Relaxed point defects in Zn5Al2S8 (I-4m2)

Each is one defect in a periodic cell, named by the atoms that it adds and removes. Nearby atoms may have rearranged, and its site needn't be the most stable one. Unless it was free, the lattice is the bulk crystal's, which may come from another functional.

One interstitial H atom (Al8HS32Zn20, charge +1), loosely relaxed in r2SCAN:
61
Lattice="-7.5631 7.5631 0 7.5631 7.5631 0 0 7.5631 -10.5246" pbc="T T T"
Zn -0.007 15.126 -10.511
Al -0.02 11.324 -10.423
Al -0.022 18.929 -10.427
S -1.948 11.319 -9.309
S 1.925 11.351 -9.332
S -1.951 18.924 -9.316
S 1.921 18.902 -9.335
S -5.641 15.128 -9.22
S -1.943 15.127 -9.216
S 1.921 15.13 -9.212
S 5.624 15.118 -9.219
Zn -1.807 9.519 -7.886
Zn 1.787 9.553 -7.926
Zn -5.784 13.138 -7.932
Zn -1.787 13.131 -7.92
Zn 1.798 13.14 -7.896
Zn 5.756 13.149 -7.888
Zn -1.785 17.123 -7.915
Zn 1.783 17.118 -7.895
S -3.79 9.41 -6.578
S 3.775 9.432 -6.597
S -3.791 13.261 -6.603
S 3.78 13.279 -6.579
S 0.01 5.716 -6.465
S 0.012 9.408 -6.466
S -0.009 13.277 -6.479
S -0.012 16.975 -6.471
Al -0.015 11.354 -5.361
Al -0.012 18.9 -5.357
Zn -3.77 11.333 -5.266
Zn 3.794 11.359 -5.264
Al -3.66 15.126 -5.307
Al -3.784 7.563 -5.182
H 0.954 7.566 -4.78
S -1.848 7.563 -4.051
S 1.848 15.123 -4.068
S -5.716 11.319 -3.968
S -1.853 11.341 -3.953
S 1.844 11.365 -3.973
S 5.712 11.354 -3.954
S -1.853 15.131 -4.048
S 2.016 7.56 -3.913
Zn -2.017 5.766 -2.629
Zn -5.579 9.332 -2.624
Zn -2.016 9.359 -2.631
Zn 5.587 9.385 -2.636
Zn -1.982 13.317 -2.637
Zn 1.976 13.347 -2.627
Zn 1.933 5.574 -2.52
Zn 1.933 9.55 -2.521
S -0.005 1.931 -1.318
S -0.041 5.623 -1.297
S -0.04 9.502 -1.296
S -0.011 13.198 -1.321
S -3.799 5.628 -1.201
S 3.783 5.643 -1.212
S -3.795 9.503 -1.202
S 3.785 9.489 -1.216
Al -3.79 7.565 -0.092
Al 3.765 7.566 -0.075
Zn 7.554 7.565 -0.007

One interstitial H atom (Al8HS32Zn20, charge -1), loosely relaxed in r2SCAN:
61
Lattice="-7.5631 7.5631 0 7.5631 7.5631 0 0 7.5631 -10.5246" pbc="T T T"
Zn -0.002 7.636 -10.484
Al 0.003 18.89 -10.433
Al -0.013 10.97 -10.155
H -0.032 9.55 -9.26
S -2.054 11.439 -9.309
S 2.032 11.399 -9.295
S -1.924 18.88 -9.307
S 1.928 18.883 -9.307
S -5.59 15.09 -9.213
S -1.925 15.132 -9.209
S 1.924 15.125 -9.208
S 5.583 15.074 -9.221
Zn -1.624 9.582 -8.02
Zn 1.735 9.568 -7.942
Zn -5.755 13.13 -7.898
Zn 5.755 13.124 -7.896
Zn -1.802 13.165 -7.867
Zn 1.806 13.151 -7.873
Zn -1.801 17.091 -7.868
Zn 1.848 17.091 -7.864
S -3.722 9.383 -6.577
S 3.773 9.378 -6.558
S -3.792 13.261 -6.558
S 3.791 13.254 -6.556
S -0.001 5.689 -6.478
S 0.017 16.965 -6.469
S 0.018 9.413 -6.394
S 0.002 13.267 -6.449
Zn -3.772 11.305 -5.27
Al 0.003 11.342 -5.317
Zn 3.775 11.309 -5.258
Al 0.001 18.891 -5.349
Al 3.757 7.539 -5.156
Al -3.747 7.551 -5.171
S -1.864 15.094 -4.064
S 1.872 15.11 -4.074
S -1.835 7.535 -4.02
S 1.836 7.538 -4.022
S -5.709 11.335 -3.966
S 5.711 11.336 -3.959
S -1.853 11.334 -3.927
S 1.855 11.338 -3.922
Zn -5.577 9.346 -2.659
Zn 5.582 9.34 -2.661
Zn -1.905 5.735 -2.567
Zn 1.903 5.734 -2.576
Zn -1.979 9.342 -2.612
Zn 1.978 9.342 -2.61
Zn -1.981 13.318 -2.606
Zn 1.979 13.334 -2.618
S 0 1.882 -1.419
S -0.001 9.455 -1.285
S 0.002 13.189 -1.289
S 0.001 5.497 -1.225
S -3.776 5.624 -1.221
S 3.764 5.616 -1.22
S -3.794 9.473 -1.212
S 3.794 9.468 -1.214
Al -3.769 7.54 -0.086
Al 3.764 7.532 -0.09
Zn 0 7.461 -0.013

One interstitial H atom (Al16HS64Zn40, atomic moments summing to 0.6 μB), relaxed in r2SCAN:
121
Lattice="7.5631 7.5631 -10.5246 7.5631 7.5631 10.5246 7.5631 -7.5631 -10.5246" pbc="T T T"
S 15.124 1.848 -16.995
Al 11.344 -0.007 -15.706
S 13.273 -0.002 -14.586
S 13.283 3.77 -14.483
S 16.976 3.78 -14.477
Zn 9.551 -1.793 -13.159
Zn 13.137 -1.793 -13.158
Zn 9.548 1.793 -13.161
Zn 13.141 1.791 -13.16
S 15.126 1.935 -11.839
S 15.113 5.627 -11.845
S 11.344 -1.927 -11.729
S 11.344 1.934 -11.734
S 11.342 5.626 -11.68
S 18.903 5.628 -11.732
Al 11.344 0.005 -10.612
Al 7.562 -3.779 -10.437
Al 7.56 3.782 -10.438
Al 15.126 3.783 -10.439
S 9.493 -3.781 -9.321
S 9.489 3.782 -9.316
S 13.197 3.781 -9.317
S 17.054 3.772 -9.315
S 9.491 0.003 -9.215
S 13.197 0.003 -9.215
S 9.488 7.568 -9.208
S 13.199 7.567 -9.209
S 17.054 7.559 -9.217
S 20.758 7.558 -9.218
Zn 5.765 -5.583 -7.897
Zn 9.355 -5.575 -7.894
Zn 5.772 -1.992 -7.908
Zn 9.361 -1.984 -7.899
Zn 5.753 1.973 -7.884
Zn 9.355 1.986 -7.893
Zn 13.333 1.986 -7.893
Zn 16.935 1.975 -7.884
Zn 5.767 5.572 -7.899
Zn 9.356 5.578 -7.893
Zn 13.333 5.577 -7.894
Zn 16.921 5.573 -7.898
S 11.345 -1.848 -6.575
S 11.344 1.847 -6.575
S 11.345 5.716 -6.575
S 18.907 5.705 -6.578
S 11.344 9.413 -6.577
S 18.907 9.403 -6.578
S 7.563 -1.852 -6.474
S 7.559 1.851 -6.465
S 15.129 1.851 -6.465
S 7.561 5.716 -6.468
S 15.128 5.716 -6.468
S 15.127 9.413 -6.468
Al 7.566 -3.784 -5.355
Al 7.562 3.785 -5.351
Al 15.126 3.785 -5.35
Zn 11.345 3.781 -5.267
Al 11.344 0 -5.174
Al 11.344 7.564 -5.176
Al 3.782 -0.069 -5.131
S 5.766 0.045 -4.065
S 9.415 -0.001 -4.057
S 13.273 -0.002 -4.055
S 9.415 7.561 -4.058
S 13.274 7.562 -4.057
S 16.978 7.561 -4.061
S 5.709 3.79 -3.955
S 9.413 3.781 -3.952
S 13.275 3.782 -3.951
S 16.979 3.789 -3.954
S 13.274 11.345 -3.952
S 16.971 11.338 -3.957
H 3.811 -1.504 -3.797
Zn 2.013 -1.79 -2.652
Zn 5.539 -1.793 -2.657
Zn 9.542 -1.799 -2.633
Zn 13.14 -1.799 -2.629
Zn 1.974 1.82 -2.622
Zn 5.59 1.822 -2.621
Zn 9.552 1.795 -2.634
Zn 13.137 1.795 -2.633
Zn 9.55 5.767 -2.633
Zn 13.139 5.767 -2.632
Zn 9.55 9.357 -2.634
Zn 13.139 9.358 -2.634
S 7.57 1.936 -1.307
S 15.12 1.936 -1.308
S 7.561 5.632 -1.314
S 15.127 5.631 -1.314
S 15.126 9.498 -1.315
S 15.132 13.19 -1.318
S 3.783 1.928 -1.211
S 11.344 1.931 -1.204
S 11.344 5.631 -1.206
S 11.344 9.496 -1.206
Al 3.781 0.009 -0.07
Al 11.342 -0.004 -0.089
Al 11.344 7.563 -0.09
Zn 7.562 -0.007 -0.01
Zn 7.565 7.566 -0.006
Zn 15.124 7.566 -0.006
Al 7.564 3.785 0.088
S 5.633 3.782 1.204
S 9.493 3.775 1.202
S 13.195 3.773 1.2
S 13.195 11.334 1.21
S 9.493 7.563 1.309
S 13.194 7.561 1.308
Zn 5.771 1.988 2.631
Zn 9.359 1.981 2.629
Zn 5.766 5.579 2.626
Zn 9.354 5.573 2.618
S 11.345 5.702 3.916
S 11.344 9.374 3.972
S 7.564 5.713 4.052
Al 7.559 3.781 5.173
Zn 11.344 11.325 5.246
Zn 3.781 3.782 5.259
Zn 11.345 3.784 5.25
S 9.365 7.604 6.462
Zn 7.563 7.558 10.516

One interstitial Ag atom (AgAl8S32Zn20, charge +3), relaxed in r2SCAN:
61
Lattice="-7.5631 7.5631 0 7.5631 7.5631 0 0 7.5631 -10.5246" pbc="T T T"
Zn 0.007 7.72 -10.424
Al 0.015 11.346 -10.449
Zn 0.005 14.965 -10.43
Al 0.007 18.908 -10.306
S -1.914 11.34 -9.291
S 1.949 11.346 -9.335
S -1.959 18.907 -9.263
S 1.978 18.897 -9.298
S -5.617 15.132 -9.197
S -1.942 15.113 -9.205
S 1.945 15.106 -9.207
S 5.619 15.13 -9.205
Zn -1.841 9.517 -7.886
Zn 1.834 9.556 -7.911
Zn 1.82 13.133 -7.905
Zn -5.753 13.151 -7.902
Zn -1.835 13.163 -7.886
Zn 5.733 13.183 -7.878
Zn -1.821 17.064 -7.886
Zn 1.811 17.075 -7.905
S -3.799 9.393 -6.583
S 3.788 9.396 -6.584
S -3.796 13.282 -6.588
S 3.777 13.281 -6.585
S 0.002 5.695 -6.493
S 0.009 9.381 -6.526
S 0.004 13.301 -6.51
S 0.004 16.988 -6.494
Al -0.009 11.338 -5.469
Zn -3.943 11.336 -5.364
Zn 3.941 11.336 -5.361
Al -0.007 18.905 -5.321
Al -3.773 7.556 -5.187
Al 3.79 7.558 -5.188
S -1.827 7.553 -4.083
S -1.965 11.34 -4.109
S 1.956 11.349 -4.095
S -1.828 15.141 -4.081
S 1.851 7.56 -4.048
S 1.851 15.144 -4.044
S 5.732 11.349 -3.934
S -5.737 11.354 -3.934
Zn -1.972 5.774 -2.639
Zn 1.963 5.755 -2.618
Zn -2.042 9.3 -2.641
Zn 2.022 9.337 -2.624
Zn -5.604 9.393 -2.619
Zn 5.582 9.363 -2.641
Ag -0.02 11.356 -2.636
Zn -2.032 13.399 -2.636
Zn 2.02 13.371 -2.617
S -0.011 1.955 -1.322
S -0.005 5.607 -1.329
S -3.763 5.63 -1.204
S 3.777 5.627 -1.207
S -0.008 9.39 -1.161
S -3.792 9.504 -1.207
S 3.796 9.505 -1.207
S -0.003 13.301 -1.157
Al -3.788 7.567 -0.067
Al 3.777 7.564 -0.072

One interstitial Ag atom (AgAl8S32Zn20, charge -1), loosely relaxed in r2SCAN:
61
Lattice="-7.5631 7.5631 0 7.5631 7.5631 0 0 7.5631 -10.5246" pbc="T T T"
Zn -0.025 15.108 -10.512
Al -0.009 11.277 -10.428
Al -0.009 18.948 -10.434
S 1.954 11.365 -9.401
S 5.544 15.107 -9.399
S 1.947 18.858 -9.394
S -1.905 11.227 -9.267
S -1.907 18.974 -9.274
S -5.679 15.111 -9.209
S -1.964 15.106 -9.219
S 1.909 15.116 -9.231
Zn 1.933 9.591 -7.978
Zn -5.635 13.072 -7.967
Zn -1.794 13.08 -7.929
Zn 1.702 13.087 -7.916
Zn -1.796 17.126 -7.925
Zn 1.689 17.139 -7.906
Zn -1.893 9.332 -7.789
Zn 5.67 13.308 -7.813
S 0.144 5.407 -6.561
S 3.81 9.381 -6.576
S -3.943 9.531 -6.617
S 0.163 9.695 -6.557
S 3.631 13.135 -6.626
S -3.752 13.281 -6.58
S -0.057 13.376 -6.469
S -0.064 16.841 -6.463
Ag -1.06 7.549 -6.047
Al -3.518 7.552 -5.373
Zn 3.71 11.301 -5.265
Zn -3.843 11.363 -5.264
Al 0.023 11.488 -5.302
Al 0.013 18.737 -5.304
Al 3.777 7.549 -5.185
S 1.823 7.549 -4.084
S 2.045 15.112 -4.143
S -1.877 11.33 -3.955
S 5.68 11.332 -3.96
S -1.872 15.117 -4.043
S -5.733 11.297 -3.903
S 1.832 11.373 -3.888
S -1.916 7.543 -3.653
Zn 1.909 5.737 -2.657
Zn -5.541 9.283 -2.664
Zn 1.906 9.359 -2.652
Zn 5.552 9.354 -2.627
Zn -2.011 13.317 -2.629
Zn 2.026 13.39 -2.648
Zn -2.012 5.638 -2.451
Zn -2.019 9.455 -2.461
S 0 1.908 -1.355
S -0.004 13.195 -1.362
S -0.007 5.58 -1.264
S 3.716 5.604 -1.269
S -0.014 9.512 -1.258
S 3.717 9.497 -1.269
S -3.857 5.582 -1.107
S -3.864 9.519 -1.119
Al 3.705 7.549 -0.185
Al -3.812 7.553 -0.075
Zn -0.041 15.113 -0.049

One interstitial Ag atom (AgAl16S64Zn40, charge +1), relaxed in r2SCAN:
121
Lattice="7.5631 7.5631 -10.5246 7.5631 7.5631 10.5246 7.5631 -7.5631 -10.5246" pbc="T T T"
S 15.125 1.804 -16.989
Al 15.125 3.694 -15.837
Al 11.341 -0.002 -15.698
S 13.275 -0.002 -14.584
S 13.268 3.773 -14.472
S 16.982 3.774 -14.472
Zn 9.548 -1.795 -13.162
Zn 9.549 1.791 -13.163
Zn 13.136 -1.782 -13.148
Zn 13.135 1.779 -13.148
Zn 13.118 5.673 -13.069
Zn 17.134 5.674 -13.07
S 15.127 1.933 -11.838
S 15.126 5.625 -11.822
S 11.341 -1.939 -11.73
S 11.34 1.936 -11.729
S 11.308 5.618 -11.697
S 18.943 5.619 -11.697
Al 11.358 -0.002 -10.628
Al 7.562 3.789 -10.45
Zn 15.125 7.562 -10.507
Al 7.563 -3.79 -10.445
Al 15.126 3.766 -10.421
S 9.504 -3.815 -9.341
S 9.506 3.816 -9.349
S 13.19 3.784 -9.32
S 17.062 3.784 -9.319
S 9.497 -0.002 -9.228
S 13.195 -0.002 -9.214
S 9.488 7.564 -9.206
S 13.191 7.562 -9.211
S 17.06 7.563 -9.211
S 20.762 7.563 -9.206
Zn 9.442 -2.004 -7.971
Zn 9.449 2.003 -7.984
Zn 5.766 -5.589 -7.889
Zn 9.359 -5.589 -7.889
Zn 13.345 1.988 -7.905
Zn 16.907 1.988 -7.904
Zn 5.766 5.584 -7.894
Zn 9.359 5.586 -7.893
Zn 13.335 5.577 -7.891
Zn 16.917 5.578 -7.89
S 7.562 -2.042 -6.618
S 11.35 -1.851 -6.573
S 11.349 1.852 -6.576
S 7.562 2.052 -6.635
S 11.343 5.715 -6.578
S 18.91 5.715 -6.577
S 11.343 9.41 -6.575
S 18.908 9.41 -6.575
S 15.126 1.849 -6.467
S 15.126 5.719 -6.464
S 7.562 5.763 -6.468
S 15.126 9.409 -6.462
Al 15.126 3.785 -5.353
Ag 7.563 0.017 -5.257
Zn 11.357 3.793 -5.267
Zn 18.895 3.793 -5.267
Al 7.562 3.872 -5.318
Zn 11.356 11.333 -5.265
Zn 18.896 11.332 -5.265
Al 11.429 0.001 -5.204
Al 11.348 7.562 -5.173
S 13.318 0.001 -4.052
S 9.413 7.561 -4.06
S 13.278 7.561 -4.06
S 16.973 7.56 -4.06
S 5.706 3.789 -3.951
S 9.419 3.788 -3.952
S 13.276 3.78 -3.95
S 16.975 3.779 -3.95
S 5.519 0.001 -3.886
S 9.608 0.002 -3.886
S 13.275 11.346 -3.949
S 16.976 11.345 -3.95
Zn 1.976 -1.801 -2.634
Zn 13.148 -1.8 -2.633
Zn 1.977 1.8 -2.633
Zn 13.149 1.801 -2.632
Zn 9.553 5.781 -2.625
Zn 13.141 5.769 -2.637
Zn 9.555 9.342 -2.624
Zn 13.141 9.355 -2.638
Zn 5.555 1.891 -2.543
Zn 9.572 1.892 -2.543
S 7.563 1.938 -1.296
S 15.126 1.93 -1.315
S 7.563 5.629 -1.313
S 15.126 5.624 -1.314
S 15.126 9.499 -1.316
S 15.125 13.198 -1.317
S 3.746 1.949 -1.171
S 11.381 1.95 -1.17
S 11.348 5.624 -1.206
S 11.349 9.499 -1.205
Al 3.771 0.002 -0.074
Al 11.354 0.002 -0.074
Al 11.33 7.561 -0.104
Zn 7.563 7.563 -0.004
Zn 15.126 7.562 -0.026
Al 7.563 3.796 0.106
S 13.184 3.748 1.183
S 5.627 3.776 1.208
S 9.499 3.776 1.208
S 13.182 11.378 1.174
S 9.494 7.562 1.311
S 13.192 7.56 1.297
Zn 13.239 9.565 2.54
Zn 5.772 1.982 2.636
Zn 9.354 1.982 2.637
Zn 5.782 5.572 2.622
Zn 9.345 5.573 2.622
Zn 13.247 5.558 2.553
S 11.339 9.414 3.949
S 11.339 5.712 3.952
S 7.563 5.716 4.06
Al 7.563 3.78 5.173
Al 11.261 7.564 5.322
S 9.371 7.563 6.471
Zn 7.562 7.563 10.523

One interstitial Be atom (Al8BeS32Zn20, charge +2), relaxed in r2SCAN:
61
Lattice="-7.5631 7.5631 0 7.5631 7.5631 0 0 7.5631 -10.5246" pbc="T T T"
Zn -0.025 15.122 -10.503
Al -0.024 11.313 -10.447
Al -0.022 18.938 -10.449
S -1.954 11.329 -9.325
S 1.911 11.322 -9.337
S -5.659 15.123 -9.274
S 5.603 15.124 -9.273
S -1.953 18.919 -9.33
S 1.908 18.917 -9.33
S -1.959 15.117 -9.216
S 1.906 15.131 -9.212
Zn -1.879 9.508 -7.968
Zn 1.849 9.507 -7.97
Zn -5.738 13.175 -7.972
Zn 5.668 13.176 -7.97
Zn -1.819 13.132 -7.909
Zn 1.769 13.13 -7.932
Zn -1.816 17.11 -7.926
Zn 1.775 17.121 -7.908
S -3.786 9.417 -6.593
S 3.751 9.415 -6.595
S -3.825 13.272 -6.606
S 3.761 13.269 -6.603
S -0.032 5.772 -6.494
S -0.019 9.347 -6.498
S -0.018 13.216 -6.489
S -0.028 17.029 -6.491
Be -0.02 7.562 -5.289
Zn -3.812 11.347 -5.284
Al -0.022 11.342 -5.314
Zn 3.748 11.346 -5.282
Al 3.757 15.122 -5.252
Al -0.024 18.904 -5.313
Al 3.762 7.559 -5.249
S -1.806 7.559 -4.077
S 1.76 7.56 -4.076
S -1.92 15.131 -4.081
S 1.876 15.12 -4.086
S -1.883 11.327 -3.975
S 1.828 11.33 -3.961
S -5.733 11.36 -3.965
S 5.679 11.354 -3.974
Zn -5.593 9.352 -2.657
Zn -2.012 13.333 -2.655
Zn -1.968 5.699 -2.601
Zn 1.927 5.704 -2.592
Zn -1.976 9.419 -2.601
Zn 1.921 9.418 -2.591
Zn 5.554 9.357 -2.641
Zn 1.968 13.336 -2.643
S -0.016 1.932 -1.353
S -0.027 13.193 -1.361
S -0.023 5.627 -1.3
S -0.029 9.494 -1.294
S -3.788 5.633 -1.238
S 3.749 5.633 -1.239
S -3.795 9.491 -1.242
S 3.744 9.492 -1.239
Al -3.779 7.562 -0.12
Al 3.725 7.562 -0.119
Zn -0.03 15.124 -0.066

One interstitial Be atom (Al8BeS32Zn20), loosely relaxed in r2SCAN:
61
Lattice="-7.5631 7.5631 0 7.5631 7.5631 0 0 7.5631 -10.5246" pbc="T T T"
Zn -0.024 15.105 -10.5
Al -0.004 18.942 -10.493
Al -0.044 11.252 -10.374
S 5.593 15.029 -9.356
S -1.95 18.827 -9.411
S 1.932 11.323 -9.326
S -5.669 15.149 -9.253
S 1.877 18.969 -9.322
S -1.876 11.087 -9.175
S -1.959 15.063 -9.207
S 1.903 15.129 -9.2
Zn 5.611 13.082 -8.046
Zn 1.852 9.537 -7.923
Zn -1.813 12.979 -7.945
Zn 1.74 13.104 -7.893
Zn -5.764 13.212 -7.916
Zn -1.849 17.073 -7.931
Zn 1.671 17.16 -7.94
Zn -1.994 8.867 -7.463
S 3.739 13.19 -6.657
S 3.776 9.409 -6.562
S -4.019 9.631 -6.599
S -3.809 13.32 -6.602
S -0.122 5.755 -6.532
S -0.052 13.258 -6.468
S -0.088 17.039 -6.477
S 0.114 9.431 -6.391
Be -0.922 7.63 -5.778
Al -3.458 7.644 -5.495
Zn 3.727 11.349 -5.274
Al -0.01 11.382 -5.284
Al 7.494 11.368 -5.312
Al 3.79 7.564 -5.18
Zn -3.854 11.447 -5.245
S 2.112 15.127 -4.215
S -1.851 15.132 -4.057
S 1.862 7.541 -4.039
S -1.767 7.535 -3.873
S -1.895 11.348 -3.949
S -5.786 11.385 -3.947
S 1.839 11.36 -3.919
S 5.656 11.362 -3.935
Zn -5.559 9.303 -2.749
Zn 2.059 13.41 -2.723
Zn 1.942 5.748 -2.593
Zn 5.571 9.35 -2.613
Zn -1.955 9.439 -2.556
Zn 1.982 9.366 -2.641
Zn -2.003 13.353 -2.616
Zn -1.954 5.67 -2.495
S 0.022 1.915 -1.37
S 0.025 13.199 -1.402
S 0.024 9.486 -1.296
S -3.811 5.61 -1.178
S 0.002 5.575 -1.235
S 3.749 5.619 -1.217
S -3.814 9.473 -1.238
S 3.757 9.509 -1.218
Al -3.783 7.554 -0.098
Al 3.719 7.564 -0.127
Zn -0.022 15.118 -0.085

One interstitial Cl atom (Al8ClS32Zn20, charge -1), loosely relaxed in r2SCAN:
61
Lattice="-7.5631 7.5631 0 7.5631 7.5631 0 0 7.5631 -10.5246" pbc="T T T"
Zn -7.56 15.086 -10.471
Al 0.003 18.869 -10.434
Al 0.003 11.19 -9.954
S -2.231 11.494 -9.493
S 2.24 11.49 -9.501
S -1.907 18.871 -9.28
S 1.911 18.871 -9.279
S -5.562 15.043 -9.235
S 5.569 15.037 -9.232
S -1.929 15.126 -9.215
S 1.934 15.122 -9.215
Zn -2.174 9.558 -8.169
Zn 2.176 9.56 -8.166
Zn -1.818 13.101 -7.923
Zn 1.82 13.096 -7.928
Zn -1.788 17.078 -7.859
Zn 1.793 17.074 -7.862
S 0.001 10.103 -7.824
Zn -5.757 13.107 -7.85
Zn 5.759 13.103 -7.845
S -3.773 13.251 -6.553
S 3.771 13.251 -6.552
S -3.801 9.373 -6.507
S 3.801 9.373 -6.506
S 0.002 13.245 -6.499
S 0.002 5.698 -6.428
S 0.002 16.965 -6.442
Al 0.001 11.181 -5.532
Al 0.002 18.889 -5.306
Cl 0.004 9.074 -5.171
Zn -3.797 11.341 -5.207
Zn 3.798 11.341 -5.207
Al -3.701 15.055 -5.113
Al 3.705 15.056 -5.114
S -1.853 11.372 -3.979
S 1.855 11.376 -3.976
S -1.751 15.141 -4.04
S 1.757 15.144 -4.036
S -2.045 7.375 -3.876
S 2.052 7.383 -3.868
S -5.729 11.287 -3.904
S 5.732 11.282 -3.906
Zn -1.961 9.355 -2.693
Zn 1.974 9.365 -2.684
Zn -1.944 13.323 -2.665
Zn 1.95 13.326 -2.661
Zn -5.626 9.326 -2.538
Zn 5.635 9.323 -2.539
Zn -1.957 5.595 -2.449
Zn 1.966 5.601 -2.445
S 0.004 9.467 -1.321
S 0.001 13.162 -1.281
S 0.003 5.5 -1.154
S -3.873 5.562 -1.204
S 3.881 5.567 -1.202
S -3.757 9.439 -1.218
S 3.769 9.443 -1.213
S 0.004 1.934 -1.141
Al -3.751 7.493 -0.126
Al 3.76 7.496 -0.124
Zn 0.003 7.514 -0.023

One interstitial Cl atom (Al8ClS32Zn20, charge +1), loosely relaxed in r2SCAN:
61
Lattice="-7.5631 7.5631 0 7.5631 7.5631 0 0 7.5631 -10.5246" pbc="T T T"
Zn 0.006 7.552 -10.502
Al 0.003 11.358 -10.453
Zn 0.004 15.112 -10.5
Al 0.003 18.9 -10.411
S -1.971 11.425 -9.403
S 1.977 11.424 -9.404
S -1.948 18.852 -9.324
S 1.954 18.852 -9.323
S -5.608 15.109 -9.207
S -1.926 15.123 -9.192
S 1.933 15.12 -9.19
S 5.616 15.108 -9.21
Zn -2.039 9.596 -8.075
Zn 2.039 9.597 -8.072
Zn -5.684 13.093 -7.928
Zn -1.814 13.146 -7.892
Zn 1.817 13.145 -7.891
Zn 5.689 13.092 -7.928
Zn -1.783 17.093 -7.861
Zn 1.786 17.091 -7.861
S 0.002 9.952 -6.814
S 0.002 5.38 -6.567
S 3.783 13.266 -6.551
S -3.78 9.414 -6.529
S 3.783 9.412 -6.528
S -3.778 13.263 -6.549
S 0 13.306 -6.481
Cl 0.006 7.856 -6.438
S 0 16.854 -6.441
Zn -3.781 11.348 -5.221
Zn 3.79 11.349 -5.225
Al 0.003 11.523 -5.158
Al 0.002 18.721 -5.221
Al -3.792 7.544 -5.134
Al 3.797 7.543 -5.132
S -1.905 7.543 -3.963
S 1.914 7.549 -3.953
S -1.827 15.114 -4.03
S 1.831 15.115 -4.036
S -5.698 11.304 -3.892
S -1.863 11.34 -3.882
S 1.871 11.338 -3.885
S 5.703 11.302 -3.892
Zn -1.987 5.73 -2.574
Zn 1.994 5.731 -2.569
Zn -5.564 9.318 -2.58
Zn -1.981 9.343 -2.553
Zn 5.568 9.32 -2.577
Zn -1.991 13.35 -2.577
Zn 1.996 13.354 -2.582
Zn 1.987 9.351 -2.543
S 0.003 1.917 -1.277
S 0.002 5.636 -1.309
S -0.001 9.487 -1.271
S 0.004 13.187 -1.287
S -3.791 5.606 -1.171
S 3.793 5.596 -1.165
S -3.787 9.484 -1.16
S 3.792 9.489 -1.154
Al -3.759 7.54 -0.08
Al 3.765 7.538 -0.081

One interstitial Cl atom (Al8ClS32Zn20, atomic moments summing to 0.7 μB), loosely relaxed in r2SCAN:
61
Lattice="-7.5631 7.5631 0 7.5631 7.5631 0 0 7.5631 -10.5246" pbc="T T T"
Zn 0.001 22.661 -10.51
Al -0.005 11.343 -10.42
Al -0.004 18.88 -10.43
S 2.02 11.436 -9.462
S -2.025 11.453 -9.448
S -1.92 18.873 -9.279
S 1.917 18.875 -9.288
S 5.602 15.046 -9.234
S -5.601 15.058 -9.23
S -1.924 15.109 -9.203
S 1.926 15.102 -9.216
Zn -2.13 9.519 -8.161
Zn 2.065 9.534 -8.138
Zn -1.747 13.123 -7.872
Zn 1.765 13.11 -7.895
Zn -1.795 17.077 -7.865
Zn 1.764 17.076 -7.88
Zn -5.766 13.102 -7.85
Zn 5.766 13.099 -7.843
S -0.047 10.043 -7.392
S -3.809 9.369 -6.553
S -3.759 13.236 -6.581
S 3.758 13.234 -6.582
S 3.77 9.368 -6.54
S 0.002 5.71 -6.422
S 0.018 13.278 -6.413
S -0.009 16.959 -6.442
Al 0.014 11.246 -5.348
Al -0.001 18.888 -5.319
Zn -3.78 11.321 -5.247
Zn 3.784 11.326 -5.237
Al 3.69 15.052 -5.159
Cl 0.113 9.028 -5.1
Al -3.695 15.049 -5.149
S -1.754 15.11 -4.061
S 1.763 15.115 -4.047
S -2.059 7.422 -3.918
S -5.709 11.275 -3.938
S 5.714 11.286 -3.931
S -1.872 11.353 -3.944
S 1.893 11.375 -3.913
S 2.103 7.389 -3.842
Zn -5.575 9.309 -2.599
Zn -1.998 9.35 -2.647
Zn 5.59 9.304 -2.607
Zn 2.009 9.359 -2.625
Zn -1.968 13.328 -2.636
Zn 1.979 13.336 -2.621
Zn -2.032 5.626 -2.536
Zn 2.05 5.572 -2.498
S 0.003 1.91 -1.268
S 0.003 5.614 -1.312
S 0 9.483 -1.326
S -0.001 13.168 -1.292
S -3.844 5.555 -1.154
S -3.781 9.449 -1.183
S 3.803 9.445 -1.175
S 3.875 5.53 -1.141
Al -3.755 7.502 -0.098
Al 3.765 7.488 -0.107
Zn -0.001 7.558 -0.008

One interstitial Mg atom (Al8MgS32Zn20, charge +2), loosely relaxed in r2SCAN:
61
Lattice="-7.5631 7.5631 0 7.5631 7.5631 0 0 7.5631 -10.5246" pbc="T T T"
Zn -0.023 15.091 -10.501
Al -0.036 11.302 -10.432
Al -0.033 18.888 -10.43
S -1.979 11.34 -9.335
S 1.914 11.336 -9.349
S -1.98 18.845 -9.34
S 1.916 18.846 -9.346
S -5.667 15.093 -9.225
S -1.961 15.095 -9.219
S 1.905 15.089 -9.207
S 5.598 15.092 -9.222
Zn -1.95 9.521 -7.979
Zn 1.879 9.524 -7.986
Zn -5.684 13.101 -7.987
Zn 5.638 13.099 -7.976
Zn -1.814 13.121 -7.904
Zn 1.75 13.105 -7.906
Zn -1.821 17.071 -7.903
Zn 1.742 17.073 -7.908
S -0.024 5.552 -6.579
S -3.832 9.389 -6.568
S 3.754 9.39 -6.563
S -0.032 9.516 -6.6
S -3.807 13.244 -6.577
S 3.748 13.238 -6.583
S -0.032 13.273 -6.472
S -0.038 16.894 -6.475
Mg -0.037 7.533 -5.261
Zn -3.81 11.319 -5.256
Zn 3.754 11.32 -5.251
Al -0.031 11.398 -5.304
Al -0.032 18.777 -5.313
Al -3.714 15.094 -5.216
Al 3.652 15.091 -5.224
S 1.779 15.092 -4.053
S -5.745 11.302 -3.955
S -1.836 15.103 -4.049
S -2.027 7.535 -3.934
S 1.952 7.521 -3.943
S -1.882 11.324 -3.947
S 1.821 11.311 -3.946
S 5.687 11.312 -3.947
Zn -5.622 9.311 -2.618
Zn 5.553 9.322 -2.612
Zn -2 13.32 -2.615
Zn 1.953 13.312 -2.618
Zn -2.025 5.636 -2.534
Zn 1.96 5.619 -2.542
Zn -2.024 9.447 -2.535
Zn 1.956 9.42 -2.54
S -0.032 1.899 -1.302
S -0.03 5.601 -1.306
S -0.033 9.46 -1.297
S -0.024 13.156 -1.316
S -3.841 5.591 -1.178
S 3.779 5.588 -1.187
S -3.846 9.478 -1.187
S 3.773 9.475 -1.184
Al -3.802 7.536 -0.09
Al 3.736 7.53 -0.091
Zn -0.035 15.084 -0.02
